Relaxed crystal structures

KTmS2 (R-3m), relaxed in HSE06:
{"group": "R-3m", "cell": {"a": 3.985, "c": 21.936}, "sites": [["K", "3a", 0, 0, 0], ["Tm", "3b", 0, 0, 0.5], ["S", "6c", 0, 0, 0.2331]]}

Tm2S3 (R-3c), relaxed in HSE06:
{"group": "R-3c", "cell": {"a": 6.777, "c": 18.234}, "sites": [["Tm", "12c", 0, 0, 0.3498], ["S", "18e", 0.3017, 0, 0.25]]}

Tm2S3 (Fddd), relaxed in HSE06:
{"group": "Fddd", "origin": 2, "cell": {"a": 10.911, "b": 7.823, "c": 23.17}, "sites": [["Tm", "16g", 0.125, 0.125, 0.0404], ["Tm", "16g", 0.125, 0.125, 0.3794], ["S", "16f", 0.125, 0.36, 0.125], ["S", "32h", 0.3691, 0.1378, 0.0454]]}

BaTm2S4 (Pnma), relaxed in HSE06:
{"group": "Pnma", "cell": {"a": 12.18, "b": 3.983, "c": 14.361}, "sites": [["Ba", "4c", 0.7586, 0.25, 0.6624], ["Tm", "4c", 0.4206, 0.25, 0.1011], ["Tm", "4c", 0.435, 0.25, 0.6088], ["S", "4c", 0.2062, 0.25, 0.1603], ["S", "4c", 0.1221, 0.25, 0.4765], ["S", "4c", 0.5238, 0.25, 0.7833], ["S", "4c", 0.4183, 0.25, 0.424]]}

Ba3Tm2S6 (R-3c), relaxed in HSE06:
{"group": "R-3c", "cell": {"a": 12.2, "c": 13.916}, "sites": [["Ba", "18e", 0.3767, 0, 0.25], ["Tm", "6a", 0, 0, 0.25], ["Tm", "6b", 0, 0, 0], ["S", "36f", 0.1802, 0.0234, 0.1199]]}

Sr3Tm2S6 (R-3c), relaxed in HSE06:
{"group": "R-3c", "cell": {"a": 11.732, "c": 13.721}, "sites": [["Sr", "18e", 0.3778, 0, 0.25], ["Tm", "6a", 0, 0, 0.25], ["Tm", "6b", 0, 0, 0], ["S", "36f", 0.1867, 0.0228, 0.1193]]}

Tm2S3 (Pnma), relaxed in HSE06:
{"group": "Pnma", "cell": {"a": 10.449, "b": 3.795, "c": 10.361}, "sites": [["Tm", "4c", 0.9895, 0.25, 0.3129], ["Tm", "4c", 0.3082, 0.25, 0.504], ["S", "4c", 0.0461, 0.25, 0.8732], ["S", "4c", 0.8816, 0.25, 0.5554], ["S", "4c", 0.2265, 0.25, 0.1937]]}

Tm4BeS7 (P63), relaxed in HSE06:
{"group": "P6_3", "cell": {"a": 10.082, "c": 6.226}, "sites": [["Tm", "6c", 0.4247, 0.2989, 0.25], ["Tm", "2a", 0, 0, 0.2528], ["Be", "2b", "2/3", "1/3", 0.6595], ["S", "6c", 0.1805, 0.2359, 0.5022], ["S", "6c", 0.493, 0.1247, 0.5159], ["S", "2b", "2/3", "1/3", 0.0081]]}

Tm4MgS7 (P63), relaxed in r2SCAN:
{"group": "P6_3", "cell": {"a": 10.119, "c": 6.456}, "sites": [["Tm", "6c", 0.4198, 0.2948, 0.25], ["Tm", "2a", 0, 0, 0.2471], ["Mg", "2b", "2/3", "1/3", 0.6714], ["S", "6c", 0.1787, 0.2329, 0.497], ["S", "6c", 0.4778, 0.1028, 0.4873], ["S", "2b", "2/3", "1/3", 0.0426]]}

TmBS3 (P63/m), relaxed in HSE06:
{"group": "P6_3/m", "cell": {"a": 5.982, "c": 7.117}, "sites": [["Tm", "2b", 0, 0, 0], ["B", "2c", "1/3", "2/3", 0.25], ["S", "6h", 0.327, 0.3589, 0.25]]}

Ba6Tm2S9 (P-31c), relaxed in r2SCAN:
{"group": "P-31c", "cell": {"a": 9.082, "c": 13.762}, "sites": [["Ba", "12i", 0.5836, -0.0312, 0.1161], ["Tm", "2a", 0, 0, 0.25], ["Tm", "2b", 0, 0, 0], ["S", "12i", 0.2376, 0.012, 0.1253], ["S", "2c", "1/3", "2/3", 0.25], ["S", "4f", "1/3", "2/3", 0.5258]]}

LiTmS2 (R-3m), relaxed in HSE06:
{"group": "R-3m", "cell": {"a": 3.842, "c": 18.4}, "sites": [["Li", "3a", 0, 0, 0], ["Tm", "3b", 0, 0, 0.5], ["S", "6c", 0, 0, 0.2491]]}

Ba3Tm2S6 (Cmcm), relaxed in HSE06:
{"group": "Cmcm", "cell": {"a": 4.092, "b": 14.214, "c": 21.068}, "sites": [["Ba", "4c", 0, 0.3371, 0.25], ["Ba", "8f", 0, 0.8592, 0.0469], ["Tm", "8f", 0, 0.591, 0.1395], ["S", "8f", 0, 0.2071, 0.0976], ["S", "4b", 0, 0.5, 0], ["S", "4c", 0, 0.6737, 0.25], ["S", "8f", 0, 0.9722, 0.1657]]}

Ba3Tm2S6 (I4/mmm), relaxed in HSE06:
{"group": "I4/mmm", "cell": {"a": 5.101, "c": 25.041}, "sites": [["Ba", "2a", 0, 0, 0], ["Ba", "4e", 0, 0, 0.1761], ["Tm", "4e", 0, 0, 0.3977], ["S", "8g", 0, 0.5, 0.0809], ["S", "4e", 0, 0, 0.2985]]}
